Relaxed point defects in Sc2TeO6 (P42/mnm)

Each is one defect in a periodic cell, named by the atoms that it adds and removes. Nearby atoms may have rearranged, and its site needn't be the most stable one. Unless it was free, the lattice is the bulk crystal's, which may come from another functional.

O in place of one Te atom (O49Sc16Te7, charge -2), loosely relaxed in r2SCAN:
72
Lattice="-9.4774 0 0 0 -9.4774 0 -4.7387 -4.7387 9.4597" pbc="T T T"
O -3.384 -8.118 0.005
O -6.14 -6.147 0.009
Te -4.787 -4.746 0
Te -0.001 -4.714 0.001
O -8.115 -3.395 0.007
O -1.555 -1.493 0.01
Te -4.761 -0.015 0
O -0.712 -8.393 1.229
O -5.672 -8.583 1.438
O -3.888 -5.668 1.449
O -8.597 -5.648 1.445
Sc -2.41 -7.05 1.538
O -5.661 -3.9 1.469
O -0.893 -3.88 1.474
Sc -2.347 -2.338 1.49
O -3.895 -0.881 1.471
Sc -7.115 -7.093 1.621
Sc -7.163 -2.31 1.573
O -8.429 -0.927 1.702
Sc -9.382 -9.581 3.052
Sc -4.763 -9.491 3.167
O -3.229 -8.039 3.226
O -10.937 -6.246 3.244
Sc -9.477 -4.734 3.17
Sc -4.764 -4.711 3.206
O -10.965 -10.959 3.271
O -6.151 -11.011 3.338
O -8.001 -7.986 3.303
O -6.224 -6.224 3.299
O -7.972 -3.323 3.326
O -3.278 -3.286 3.296
O -3.74 -10.479 4.718
O -10.473 -8.499 4.682
O -5.744 -8.474 4.738
Te -11.824 -7.15 4.704
O -3.713 -5.788 4.693
O -8.48 -5.738 4.735
O -10.482 -3.736 4.731
Te -2.382 -2.372 4.699
O -8.45 -10.525 4.768
Te -7.121 -7.109 4.761
O -5.738 -3.766 4.771
Te -7.084 -2.411 4.755
O -3.228 -8.071 6.129
O -10.894 -6.272 6.127
O -10.963 -10.956 6.156
O -6.195 -10.991 6.218
O -8.017 -8.016 6.17
O -6.23 -6.211 6.185
O -7.968 -3.302 6.231
O -3.259 -3.245 6.164
Sc -4.733 -9.481 6.291
Sc -9.5 -9.441 6.252
Sc -9.497 -4.759 6.294
Sc -4.644 -4.835 6.406
Sc -11.836 -11.814 7.841
O -13.206 -5.697 7.76
Sc -7.155 -11.793 7.921
Sc -11.912 -7.056 7.886
O -10.407 -13.314 8.023
O -13.328 -10.377 8.015
O -8.639 -10.412 8.006
O -10.414 -8.648 7.994
O -5.624 -8.611 7.986
Sc -7.067 -7.066 7.973
O -8.623 -5.611 7.99
O -5.461 -13.132 8.224
O -12.952 -12.79 9.448
O -4.751 -13.52 9.454
O -6.15 -10.782 9.455
O -8.162 -8.164 9.452
O -10.815 -6.131 9.451

O in place of one Te atom (O49Sc16Te7, charge -4), loosely relaxed in r2SCAN:
72
Lattice="-9.4774 0 0 0 -9.4774 0 -4.7387 -4.7387 9.4597" pbc="T T T"
O -3.838 -5.635 1.427
O -5.632 -3.841 1.432
O -5.57 -8.56 1.457
Sc -7.137 -7.134 1.509
O -8.561 -5.57 1.459
O -0.919 -3.909 1.456
Sc -2.343 -2.34 1.51
O -3.909 -0.918 1.459
Sc -2.29 -7.186 1.597
Sc -7.185 -2.291 1.596
O -0.993 -8.48 1.701
O -8.48 -0.994 1.691
Sc -9.473 -9.48 2.969
Sc -4.736 -4.742 3.09
Sc -4.742 -9.472 3.165
Sc -9.482 -4.733 3.165
O -10.967 -10.976 3.29
O -6.16 -10.975 3.335
O -7.978 -7.987 3.288
O -3.322 -7.972 3.335
O -10.982 -6.153 3.335
O -6.191 -6.197 3.322
O -7.979 -3.315 3.335
O -3.28 -3.287 3.326
Te -7.1 -11.852 4.745
Te -11.841 -11.841 4.724
O -3.727 -10.457 4.733
O -5.749 -8.497 4.746
Te -11.852 -7.1 4.745
Te -7.114 -7.115 4.72
O -8.498 -5.75 4.731
O -3.734 -5.742 4.7
O -10.458 -3.728 4.747
O -5.742 -3.734 4.689
O -8.443 -10.511 4.787
O -10.511 -8.442 4.779
O -10.941 -10.934 6.139
O -8.018 -8.012 6.139
O -6.171 -11.004 6.207
Sc -9.479 -9.473 6.249
O -3.301 -7.954 6.207
O -10.999 -6.177 6.208
O -6.228 -6.221 6.15
Sc -4.743 -4.735 6.174
O -7.949 -3.306 6.206
O -3.257 -3.249 6.157
Sc -4.734 -9.481 6.29
Sc -9.471 -4.744 6.29
O -5.572 -13.409 7.864
Sc -11.855 -11.86 7.944
Sc -7.072 -11.885 7.939
Sc -11.888 -7.069 7.939
Sc -7.087 -7.091 7.944
O -13.412 -5.569 7.864
O -10.312 -13.298 7.983
O -8.568 -10.386 7.977
O -13.297 -10.315 7.986
O -10.39 -8.564 7.981
O -5.655 -8.64 7.984
O -8.637 -5.655 7.987
O -4.736 -4.731 8.758
O -8.09 -12.884 9.433
O -6.069 -10.867 9.428
O -10.805 -10.803 9.442
Te -9.477 -9.475 9.441
O -12.884 -8.092 9.433
O -8.148 -8.147 9.438
O -10.866 -6.068 9.428
O -12.619 -12.622 9.453
Te -4.738 -9.478 9.45
O -6.329 -6.331 9.457
Te -9.477 -4.738 9.451

O in place of one Te atom (O49Sc16Te7, charge -1, atomic moments summing to 0.8 μB), loosely relaxed in r2SCAN:
72
Lattice="-9.4774 0 0 0 -9.4774 0 -4.7387 -4.7387 9.4597" pbc="T T T"
O -0.004 -8.754 0.001
O -3.376 -8.11 0
O -6.143 -6.145 0.002
O -1.418 -6.004 0
Te -9.462 -4.713 0
O -8.081 -3.421 0.001
O -1.555 -1.385 0.004
Te -4.748 -0.004 0
O -0.695 -8.363 1.228
O -5.65 -8.59 1.447
O -3.889 -5.657 1.45
O -0.869 -3.807 1.448
O -3.821 -0.879 1.44
Sc -2.409 -7.041 1.541
O -8.608 -5.645 1.453
O -5.648 -3.888 1.469
Sc -7.11 -7.088 1.611
Sc -2.414 -2.424 1.571
Sc -7.168 -2.313 1.575
O -8.539 -1.018 1.672
Sc -9.391 -9.593 3.051
Sc -4.742 -9.49 3.171
O -3.217 -8.037 3.227
O -10.946 -6.222 3.244
Sc -9.468 -4.726 3.173
Sc -4.782 -4.725 3.216
O -10.996 -10.973 3.27
O -6.162 -10.988 3.325
O -7.988 -8.01 3.285
O -6.236 -6.222 3.289
O -7.953 -3.336 3.332
O -3.275 -3.302 3.299
O -3.749 -10.499 4.727
O -10.462 -8.487 4.677
O -5.734 -8.468 4.729
Te -11.819 -7.141 4.706
Te -7.123 -7.12 4.739
O -8.489 -5.76 4.727
O -3.727 -5.795 4.7
O -10.472 -3.729 4.736
Te -2.384 -2.382 4.72
O -8.464 -10.533 4.761
O -5.725 -3.751 4.778
Te -7.079 -2.403 4.753
O -3.21 -8.078 6.128
O -10.902 -6.25 6.135
O -10.975 -10.958 6.17
O -6.203 -10.964 6.216
Sc -9.521 -9.46 6.243
O -8.015 -8.037 6.162
O -6.26 -6.23 6.188
O -7.955 -3.3 6.232
O -3.249 -3.27 6.175
Sc -4.724 -9.468 6.287
Sc -9.477 -4.756 6.29
Sc -4.655 -4.85 6.41
Sc -11.844 -11.824 7.849
O -13.291 -5.766 7.786
Sc -7.147 -11.781 7.919
Sc -7.145 -7.158 7.888
Sc -11.909 -7.052 7.885
O -10.391 -13.326 8.014
O -13.346 -10.38 8.006
O -8.632 -10.395 8.006
O -10.393 -8.627 7.992
O -5.608 -8.544 8.012
O -8.562 -5.614 8.018
O -5.438 -13.098 8.229
O -12.935 -12.802 9.458
Te -9.535 -9.486 9.459
O -8.15 -8.16 9.457
O -10.805 -6.115 9.458

O in place of one Te atom (O49Sc16Te7, charge -3, atomic moments summing to 0.9 μB), loosely relaxed in r2SCAN:
72
Lattice="-9.4774 0 0 0 -9.4774 0 -4.7387 -4.7387 9.4597" pbc="T T T"
O -5.587 -8.569 1.447
O -3.836 -5.639 1.423
O -0.909 -3.892 1.447
O -5.635 -3.84 1.428
Sc -7.179 -7.176 1.499
O -8.57 -5.587 1.45
Sc -2.306 -2.303 1.5
O -3.893 -0.908 1.45
Sc -2.284 -7.19 1.604
Sc -7.19 -2.285 1.604
O -0.983 -8.486 1.695
O -8.486 -0.984 1.684
Sc -9.473 -9.481 2.982
Sc -4.736 -4.744 3.077
Sc -4.743 -9.471 3.162
Sc -9.482 -4.733 3.163
O -10.964 -10.972 3.289
O -6.16 -10.976 3.343
O -7.982 -7.991 3.289
O -3.323 -7.968 3.342
O -10.985 -6.151 3.342
O -6.199 -6.206 3.3
O -7.977 -3.315 3.343
O -3.274 -3.28 3.302
O -3.727 -10.461 4.732
O -5.749 -8.492 4.747
Te -7.111 -7.111 4.715
O -8.493 -5.75 4.732
O -3.743 -5.734 4.702
O -10.462 -3.728 4.747
O -5.735 -3.741 4.687
Te -2.368 -2.368 4.715
Te -7.097 -11.855 4.752
O -8.438 -10.516 4.798
O -10.517 -8.437 4.79
Te -11.856 -7.096 4.751
O -10.946 -10.939 6.134
O -8.016 -8.009 6.136
Sc -4.744 -4.731 6.13
O -6.158 -11.024 6.222
Sc -9.48 -9.474 6.23
O -3.311 -7.936 6.222
O -11.018 -6.165 6.223
O -6.221 -6.212 6.16
O -7.929 -3.318 6.221
O -3.264 -3.255 6.162
Sc -4.732 -9.481 6.286
Sc -9.472 -4.744 6.286
O -5.532 -13.428 7.94
Sc -11.835 -11.839 7.924
Sc -7.129 -11.827 7.949
Sc -11.829 -7.126 7.949
Sc -7.111 -7.115 7.926
O -13.429 -5.532 7.935
O -10.311 -13.291 7.981
O -8.582 -10.376 7.978
O -13.291 -10.313 7.983
O -10.379 -8.579 7.982
O -5.66 -8.641 7.982
O -8.639 -5.661 7.984
O -4.735 -4.738 8.797
O -8.088 -12.882 9.427
O -12.675 -12.674 9.402
O -6.073 -10.866 9.424
Te -4.738 -9.478 9.445
O -12.881 -8.09 9.428
O -8.14 -8.14 9.448
O -6.282 -6.28 9.408
O -10.864 -6.073 9.424
Te -9.477 -4.739 9.445
O -10.816 -10.815 9.452
Te -9.478 -9.477 9.455

O in place of one Te atom (O49Sc16Te7, charge +1, atomic moments summing to 0.8 μB), loosely relaxed in r2SCAN:
72
Lattice="-9.4774 0 0 0 -9.4774 0 -4.7387 -4.7387 9.4597" pbc="T T T"
Te -4.749 -9.466 -0.001
O -9.457 -8.785 0.004
O -3.352 -8.121 0.007
O -6.127 -6.136 0.012
Te -9.471 -4.702 0.003
O -8.058 -3.408 0.03
O -1.556 -1.387 0.043
O -0.646 -8.369 1.219
O -5.656 -8.583 1.445
O -8.616 -5.651 1.444
O -0.866 -3.788 1.447
O -3.857 -0.899 1.434
Sc -2.387 -7.05 1.544
O -3.862 -5.673 1.459
O -5.594 -3.903 1.456
Sc -7.104 -7.067 1.609
Sc -2.459 -2.451 1.571
Sc -7.028 -2.436 1.578
O -8.542 -1.044 1.669
Sc -9.489 -9.499 3.148
Sc -4.733 -9.467 3.173
Sc -4.754 -4.754 3.198
Sc -9.482 -4.727 3.172
O -6.178 -10.974 3.296
O -10.987 -10.947 3.253
O -8.013 -8.021 3.274
O -3.217 -8.017 3.256
O -10.952 -6.221 3.268
O -6.239 -6.218 3.282
O -7.966 -3.299 3.287
O -3.282 -3.292 3.313
O -8.486 -10.502 4.723
O -3.736 -10.479 4.736
O -10.487 -8.475 4.733
O -5.742 -8.46 4.727
Te -11.84 -7.104 4.734
Te -7.128 -7.114 4.732
O -8.498 -5.76 4.718
O -3.745 -5.754 4.741
O -10.472 -3.716 4.73
O -5.735 -3.737 4.74
Te -7.101 -2.375 4.728
Te -2.377 -2.371 4.723
O -6.211 -10.964 6.194
O -10.964 -10.95 6.168
O -8.009 -8.025 6.166
O -3.252 -8.001 6.185
O -10.925 -6.229 6.175
O -6.261 -6.195 6.173
O -7.947 -3.288 6.206
O -3.258 -3.265 6.184
Sc -9.483 -9.477 6.262
Sc -4.746 -9.464 6.292
Sc -9.474 -4.736 6.288
Sc -4.741 -4.737 6.305
O -4 -5.984 7.737
Sc -11.824 -11.789 7.847
Sc -7.129 -11.798 7.92
Sc -11.787 -7.153 7.906
Sc -7.134 -7.136 7.889
O -10.39 -13.31 8.02
O -13.339 -10.372 8.019
O -8.621 -10.427 7.993
O -10.376 -8.652 8.004
O -5.604 -8.532 8.019
O -8.588 -5.626 8.024
O -5.393 -13.122 8.2
O -12.878 -12.917 9.449
O -8.141 -8.18 9.434
O -6.151 -10.755 9.456
Te -9.482 -9.531 9.452
O -10.874 -6.086 9.458

Sc in place of one O atom (O47Sc17Te8, charge +1), loosely relaxed in r2SCAN:
72
Lattice="-9.4774 0 0 0 -9.4774 0 -4.7387 -4.7387 9.4597" pbc="T T T"
O -1.371 -6.137 0.02
O -6.078 -1.399 0.026
Te -9.423 -9.409 0.06
O -8.054 -8.05 0.064
Te -9.483 -4.793 0.054
O -8.09 -3.46 0.122
O -1.338 -1.271 0.15
O -5.669 -8.594 1.411
Sc -6.789 -6.895 1.393
O -3.9 -5.645 1.352
O -5.598 -3.894 1.427
O -0.928 -3.788 1.383
O -8.426 -0.885 1.389
Sc -2.537 -7.153 1.541
Sc -2.462 -2.359 1.542
O -3.875 -0.891 1.454
O -10.182 -8.535 1.646
O -8.601 -5.71 1.586
Sc -6.998 -2.415 1.567
O -1.539 -6.006 2.966
Sc -4.743 -9.432 3.148
O -3.49 -7.887 3.127
Sc -9.428 -7.083 3.069
Sc -4.688 -4.842 3.144
Sc -9.28 -10.139 3.203
O -6.126 -6.316 3.21
Sc -9.762 -4.285 3.244
O -6.213 -10.952 3.315
O -3.274 -3.303 3.305
O -8.16 -2.998 3.292
O -10.889 -1.749 3.295
O -9.818 -8.59 4.336
O -8.793 -5.665 4.475
O -3.688 -10.415 4.647
O -5.779 -3.821 4.595
Te -2.475 -11.853 4.788
Te -7.052 -7.295 4.754
Te -7.031 -2.421 4.779
O -8.298 -10.495 4.944
O -5.648 -8.573 4.853
Te -2.548 -7.085 4.889
O -3.818 -5.672 4.867
O -10.636 -3.742 4.972
O -11.035 -10.862 6.146
O -6.311 -6.169 6.097
O -6.057 -11.13 6.223
Sc -9.469 -9.37 6.247
O -7.919 -3.378 6.175
O -3.446 -3.152 6.22
Sc -9.445 -4.882 6.294
Sc -4.879 -4.663 6.339
Sc -4.679 -9.588 6.382
O -7.97 -7.99 6.381
O -3.39 -8.011 6.385
O -10.985 -6.201 6.413
Sc -11.838 -11.899 7.857
Sc -7.135 -11.838 7.909
Sc -6.994 -7.071 7.926
O -10.369 -13.344 7.997
O -8.547 -10.328 7.951
O -10.363 -8.534 7.983
Sc -11.913 -7.094 7.972
O -13.384 -5.589 8.031
O -8.537 -5.648 8.039
O -5.648 -13.29 8.113
O -13.298 -10.426 8.105
O -5.596 -8.615 8.054
O -10.786 -10.788 9.283
O -8.138 -12.878 9.42
Te -9.428 -9.413 9.371
O -8.084 -8.073 9.436
Te -9.49 -4.765 9.433

Sc in place of one O atom (O47Sc17Te8, charge +3), loosely relaxed in r2SCAN:
72
Lattice="-9.4774 0 0 0 -9.4774 0 -4.7387 -4.7387 9.4597" pbc="T T T"
Te -9.482 -4.776 0.043
Te -9.416 -9.42 0.06
O -8.031 -8.078 0.074
O -1.39 -6.123 0.062
O -8.081 -3.448 0.086
O -1.35 -1.254 0.163
O -5.592 -8.57 1.427
Sc -6.781 -6.929 1.381
O -3.916 -5.682 1.404
O -5.603 -3.89 1.445
O -0.942 -3.809 1.387
O -8.478 -0.882 1.446
Sc -2.518 -7.151 1.502
Sc -2.48 -2.382 1.547
O -3.884 -0.904 1.452
O -8.651 -5.695 1.611
Sc -7.007 -2.387 1.553
O -10.155 -8.482 1.685
Sc -9.331 -7.004 3.082
Sc -9.437 -10.003 3.181
Sc -4.739 -9.471 3.162
O -6.172 -6.355 3.227
O -11.082 -6.088 3.241
Sc -4.759 -4.815 3.177
Sc -9.72 -4.202 3.238
O -6.2 -10.925 3.299
O -3.259 -7.982 3.293
O -3.264 -3.354 3.31
O -8.146 -2.966 3.292
O -10.896 -1.772 3.298
O -8.733 -5.631 4.448
O -10.284 -8.346 4.472
O -3.726 -10.492 4.635
O -5.804 -3.775 4.641
Te -7.056 -11.816 4.767
O -8.355 -10.357 4.849
O -5.607 -8.562 4.848
Te -7.049 -7.346 4.766
Te -2.437 -7.093 4.759
O -3.794 -5.773 4.828
Te -2.484 -2.421 4.794
O -10.613 -3.757 4.971
O -11.05 -10.884 6.138
O -6.33 -6.189 6.093
O -6.107 -11.038 6.216
O -3.128 -8.14 6.172
O -10.931 -6.296 6.174
O -7.977 -3.276 6.155
O -3.435 -3.206 6.228
Sc -9.522 -9.383 6.315
Sc -9.39 -4.846 6.279
Sc -4.857 -4.715 6.333
Sc -4.627 -9.598 6.359
O -8.003 -7.997 6.379
Sc -11.832 -11.915 7.853
Sc -7.125 -11.827 7.894
Sc -11.899 -7.123 7.929
Sc -7.003 -7.083 7.932
O -10.36 -13.366 7.978
O -8.565 -10.337 7.968
O -5.545 -8.59 8.022
O -10.364 -8.526 8.022
O -8.542 -5.658 8.022
O -13.372 -5.63 8.033
O -5.619 -13.288 8.1
O -13.31 -10.442 8.109
O -10.795 -10.792 9.291
O -8.104 -12.89 9.434
Te -9.431 -9.431 9.405
O -8.074 -8.104 9.442
O -10.845 -6.12 9.443
Te -9.48 -4.772 9.422

Sc in place of one O atom (O47Sc17Te8, charge +5), loosely relaxed in r2SCAN:
72
Lattice="-9.4774 0 0 0 -9.4774 0 -4.7387 -4.7387 9.4597" pbc="T T T"
Te -0.034 -4.767 0.019
O -8.106 -3.446 0.02
O -6.097 -1.402 0.044
Te -9.399 -9.417 0.068
O -1.407 -6.125 0.128
O -3.372 -3.361 0.07
O -1.341 -1.255 0.109
O -8.036 -8.018 0.192
Sc -6.738 -6.866 1.336
O -0.952 -3.754 1.348
O -5.577 -8.522 1.421
O -4.012 -5.745 1.405
O -5.68 -3.974 1.44
Sc -2.613 -7.203 1.466
O -8.496 -0.887 1.472
O -3.85 -0.83 1.469
O -8.653 -5.625 1.631
Sc -7.047 -2.431 1.551
Sc -2.493 -2.33 1.568
O -10.225 -8.528 1.668
Sc -9.415 -7.056 2.894
Sc -9.468 -10.008 3.191
Sc -4.785 -9.472 3.157
O -11.039 -6.072 3.238
Sc -4.718 -4.766 3.178
Sc -9.769 -4.167 3.161
O -6.191 -10.978 3.291
O -3.289 -7.957 3.296
O -6.283 -6.442 3.306
O -3.276 -3.332 3.31
O -8.1 -3.108 3.305
O -10.824 -1.877 3.281
O -10.264 -8.375 4.414
O -8.517 -6.014 4.517
O -3.681 -10.451 4.607
O -5.802 -3.844 4.662
O -8.353 -10.402 4.818
O -5.773 -8.509 4.814
Te -2.44 -7.099 4.753
O -3.797 -5.767 4.815
Te -7.051 -2.387 4.757
Te -2.451 -2.401 4.786
O -10.613 -3.803 4.95
Te -6.921 -7.037 4.98
O -11.003 -10.888 6.128
O -10.901 -6.319 6.14
O -6.09 -11.064 6.18
O -3.169 -8.118 6.163
O -7.97 -3.32 6.152
O -3.411 -3.142 6.212
Sc -4.649 -9.594 6.348
Sc -9.505 -9.404 6.286
O -7.968 -7.932 6.252
Sc -9.435 -4.815 6.331
O -6.213 -6.078 6.362
Sc -4.748 -4.63 6.377
Sc -11.871 -11.919 7.862
Sc -7.084 -11.806 7.885
Sc -11.87 -7.111 7.924
O -10.422 -13.413 7.972
O -8.504 -10.275 7.956
O -5.62 -8.632 7.998
O -10.313 -8.491 7.987
Sc -7.041 -7.107 8.049
O -8.593 -5.7 8.029
O -5.54 -13.218 8.127
O -13.365 -10.461 8.086
O -13.262 -5.543 8.061
O -10.796 -10.787 9.194
O -8.132 -12.889 9.345
Te -9.447 -9.433 9.389
Te -9.5 -4.777 9.427

Sc in place of one O atom (O47Sc17Te8, charge -1), loosely relaxed in r2SCAN:
72
Lattice="-9.4774 0 0 0 -9.4774 0 -4.7387 -4.7387 9.4597" pbc="T T T"
Te -4.787 -0.067 0.002
O -3.304 -3.407 0.125
O -6.139 -1.375 0.143
O -1.584 -6.482 0.229
O -7.942 -7.613 0.35
Sc -9.526 -6.969 1.399
O -4.071 -5.788 1.434
O -5.672 -3.941 1.434
O -3.767 -0.848 1.435
O -5.442 -8.485 1.494
Sc -2.848 -7.444 1.536
Sc -6.512 -6.683 1.534
O -10.235 -3.734 1.57
Sc -7.15 -2.416 1.632
Sc -2.29 -2.399 1.613
O -8.58 -1.009 1.63
O -1.07 -8.642 1.814
O -8.212 -5.709 2.162
O -10.873 -6.283 3.143
Sc -9.549 -9.721 3.209
Sc -4.728 -9.56 3.224
Sc -4.702 -4.706 3.204
O -6.133 -11.039 3.282
Sc -9.452 -4.619 3.307
O -3.281 -3.239 3.304
O -10.976 -11.037 3.372
O -3.293 -8.056 3.411
O -5.965 -6.251 3.43
O -8.024 -3.164 3.382
O -5.753 -8.616 4.667
O -10.366 -8.457 4.714
Te -7.233 -7.205 4.656
Te -11.745 -7.1 4.69
O -3.575 -5.699 4.667
O -5.765 -3.763 4.73
Te -7.051 -11.815 4.785
O -3.715 -10.501 4.761
O -8.348 -10.378 4.755
O -10.562 -3.764 4.826
Te -2.424 -2.415 4.821
O -8.467 -5.601 4.882
O -6.228 -6.387 6.116
O -10.852 -6.205 6.116
O -10.928 -11.008 6.204
O -6.132 -10.958 6.202
Sc -4.714 -9.372 6.244
O -3.145 -7.976 6.158
Sc -4.799 -4.871 6.232
O -3.332 -3.306 6.225
O -8.055 -3.142 6.197
Sc -9.45 -9.51 6.31
O -8.032 -8.072 6.298
Sc -9.454 -4.665 6.34
O -13.252 -10.318 7.762
Sc -7.179 -7.145 7.843
Sc -11.69 -7.014 7.828
O -13.295 -5.749 7.841
O -5.739 -3.966 7.771
Sc -11.955 -11.855 7.929
Sc -7.012 -11.86 7.898
O -8.467 -10.309 8.023
O -5.648 -8.569 7.988
O -10.23 -8.454 7.998
O -8.708 -5.751 8.019
O -10.541 -13.441 8.079
O -8.191 -12.956 9.241
O -10.79 -10.702 9.192
Te -4.76 -4.913 9.348
Te -9.412 -9.422 9.411
Te -14.065 -9.327 9.36
O -12.74 -7.983 9.361
O -6.132 -6.225 9.425

Sc in place of one O atom (O47Sc17Te8, charge -3), loosely relaxed in r2SCAN:
72
Lattice="-9.4774 0 0 0 -9.4774 0 -4.7387 -4.7387 9.4597" pbc="T T T"
Te -0.034 -9.334 0
O -3.329 -8.203 0.034
O -7.96 -7.882 0.006
O -8.026 -3.243 0.076
O -1.408 -1.448 0.106
O -5.636 -8.625 1.436
O -3.931 -5.629 1.371
O -5.589 -3.796 1.424
O -3.875 -0.963 1.428
Sc -6.867 -6.955 1.463
O -0.913 -3.815 1.461
Sc -2.42 -2.464 1.514
Sc -7.041 -2.288 1.525
O -8.405 -0.766 1.505
Sc -2.457 -7.099 1.565
O -10.331 -8.429 2.094
O -8.468 -5.941 2.141
O -1.588 -5.918 3.039
Sc -4.669 -9.497 3.13
O -3.499 -7.895 3.135
Sc -4.752 -4.778 3.125
Sc -9.452 -9.983 3.178
Sc -9.556 -4.413 3.161
O -8.04 -3.09 3.245
O -6.091 -11.024 3.311
O -6.044 -6.329 3.279
O -3.36 -3.253 3.318
O -11.005 -1.648 3.255
Sc -9.543 -7.118 3.355
O -9.871 -8.625 4.635
O -3.66 -10.41 4.717
O -5.682 -8.613 4.697
Te -7.053 -7.288 4.733
O -3.793 -5.649 4.728
O -5.799 -3.839 4.665
Te -7.025 -2.411 4.74
O -8.267 -10.468 4.767
Te -2.582 -7.072 4.844
O -8.725 -5.722 4.75
O -10.584 -3.733 4.799
Te -2.451 -2.393 4.765
O -10.901 -10.956 6.09
O -6.214 -6.276 6.094
O -8.065 -3.262 6.09
O -6.148 -11.054 6.197
O -3.328 -3.25 6.198
Sc -9.353 -9.499 6.295
Sc -4.781 -9.512 6.333
O -3.513 -7.881 6.348
Sc -9.533 -4.78 6.303
Sc -4.789 -4.746 6.314
O -7.832 -8.134 6.383
O -11.08 -6.079 6.372
O -13.206 -10.398 7.722
O -5.844 -3.92 7.719
Sc -7.159 -11.922 7.88
Sc -11.823 -11.825 7.853
O -10.352 -8.532 7.937
Sc -11.92 -7.07 7.943
Sc -6.992 -7.063 7.921
O -10.284 -13.245 8.042
O -8.627 -10.432 8.037
O -5.622 -8.65 8.05
O -8.555 -5.64 7.992
O -13.348 -5.547 8.016
O -6.18 -11.041 9.404
O -10.898 -10.686 9.378
Te -14.143 -9.6 9.432
Te -9.481 -9.404 9.392
O -8.099 -8.118 9.39
O -10.809 -6.08 9.419
Te -9.452 -4.763 9.442

Sc in place of one O atom (O47Sc17Te8, charge +2, atomic moments summing to 0.9 μB), loosely relaxed in r2SCAN:
72
Lattice="-9.4774 0 0 0 -9.4774 0 -4.7387 -4.7387 9.4597" pbc="T T T"
O -6.09 -1.393 0.006
Te -9.416 -9.415 0.062
O -8.04 -8.061 0.072
O -1.382 -6.135 0.054
Te -9.481 -4.789 0.05
O -8.09 -3.453 0.1
O -1.337 -1.268 0.15
O -5.625 -8.575 1.422
Sc -6.791 -6.904 1.392
O -3.905 -5.662 1.377
O -5.611 -3.897 1.429
O -0.935 -3.806 1.388
O -8.444 -0.881 1.413
Sc -2.528 -7.155 1.518
Sc -2.462 -2.364 1.544
O -3.872 -0.889 1.457
O -8.625 -5.703 1.602
Sc -7.009 -2.403 1.557
O -10.175 -8.516 1.657
Sc -9.387 -7.077 3.082
O -1.574 -6.051 3.115
Sc -9.341 -10.081 3.2
Sc -4.752 -9.458 3.159
O -3.38 -7.922 3.228
O -6.131 -6.333 3.221
Sc -4.726 -4.812 3.151
Sc -9.734 -4.256 3.24
O -6.211 -10.938 3.304
O -3.267 -3.322 3.303
O -8.166 -2.967 3.294
O -10.891 -1.756 3.297
O -10.001 -8.511 4.385
O -8.759 -5.654 4.462
O -3.705 -10.452 4.636
O -5.801 -3.795 4.606
Te -7.052 -7.32 4.747
Te -7.045 -11.853 4.774
Te -2.475 -11.875 4.788
Te -2.529 -7.054 4.817
O -3.819 -5.684 4.848
O -8.318 -10.431 4.915
O -5.632 -8.575 4.854
O -10.622 -3.755 4.971
O -11.041 -10.876 6.143
O -6.318 -6.181 6.091
O -6.072 -11.099 6.221
O -7.937 -3.338 6.168
O -3.444 -3.175 6.22
Sc -9.502 -9.361 6.273
O -3.273 -8.069 6.282
O -10.947 -6.261 6.297
Sc -9.409 -4.866 6.289
Sc -4.891 -4.669 6.338
Sc -4.65 -9.599 6.37
O -7.99 -7.98 6.378
Sc -11.834 -11.911 7.853
Sc -7.132 -11.826 7.903
Sc -11.912 -7.109 7.95
Sc -6.997 -7.081 7.927
O -10.37 -13.366 7.987
O -8.549 -10.326 7.958
O -5.576 -8.614 8.039
O -10.368 -8.53 8.002
O -8.535 -5.652 8.035
O -13.375 -5.599 8.026
O -5.635 -13.283 8.112
O -13.307 -10.442 8.111
O -10.785 -10.797 9.286
O -8.125 -12.879 9.424
Te -9.431 -9.422 9.383
O -8.083 -8.085 9.444
Te -9.485 -4.77 9.431

Sc in place of one O atom (O47Sc17Te8, charge +4, atomic moments summing to 0.7 μB), loosely relaxed in r2SCAN:
72
Lattice="-9.4774 0 0 0 -9.4774 0 -4.7387 -4.7387 9.4597" pbc="T T T"
Te -0.019 -4.771 0.028
O -8.092 -3.448 0.046
O -3.346 -3.364 0.025
O -6.099 -1.392 0.025
Te -9.404 -9.423 0.067
O -8.031 -8.051 0.144
O -1.402 -6.12 0.105
O -1.343 -1.259 0.127
O -5.576 -8.536 1.432
Sc -6.751 -6.891 1.355
O -3.978 -5.721 1.406
O -5.645 -3.935 1.439
O -0.93 -3.786 1.384
Sc -2.578 -7.182 1.484
O -8.497 -0.89 1.469
O -3.855 -0.858 1.465
O -8.645 -5.668 1.616
Sc -7.033 -2.411 1.554
Sc -2.477 -2.358 1.555
O -10.202 -8.508 1.672
Sc -9.374 -7.048 2.966
Sc -9.467 -9.994 3.191
Sc -4.765 -9.472 3.17
O -11.05 -6.088 3.234
Sc -4.741 -4.78 3.184
Sc -9.718 -4.206 3.212
O -6.199 -10.948 3.293
O -3.276 -7.964 3.298
O -6.238 -6.355 3.271
O -3.274 -3.341 3.302
O -8.095 -3.069 3.305
O -10.844 -1.847 3.295
O -10.281 -8.364 4.439
O -8.626 -5.81 4.496
O -3.697 -10.474 4.625
O -5.783 -3.79 4.664
Te -7.048 -11.836 4.764
O -8.36 -10.386 4.827
O -5.687 -8.515 4.831
Te -7.034 -7.171 4.845
Te -2.435 -7.094 4.759
O -3.782 -5.76 4.817
Te -2.468 -2.424 4.789
O -10.611 -3.798 4.959
O -11.023 -10.902 6.133
O -6.104 -11.033 6.199
O -3.147 -8.126 6.169
O -10.911 -6.31 6.16
O -6.288 -6.136 6.202
O -7.966 -3.295 6.157
O -3.42 -3.191 6.219
Sc -4.648 -9.576 6.349
Sc -9.521 -9.412 6.302
O -8.034 -7.934 6.307
Sc -9.403 -4.836 6.309
Sc -4.807 -4.687 6.354
Sc -11.862 -11.926 7.855
Sc -7.092 -11.811 7.891
Sc -11.873 -7.113 7.926
O -10.398 -13.399 7.979
O -8.526 -10.3 7.959
O -5.592 -8.608 8.013
O -10.335 -8.507 8.002
Sc -7.021 -7.086 7.979
O -8.568 -5.679 8.033
O -13.312 -5.589 8.05
O -5.572 -13.253 8.115
O -13.348 -10.456 8.093
O -10.794 -10.791 9.229
O -8.119 -12.885 9.379
Te -9.437 -9.431 9.395
Te -9.49 -4.772 9.432
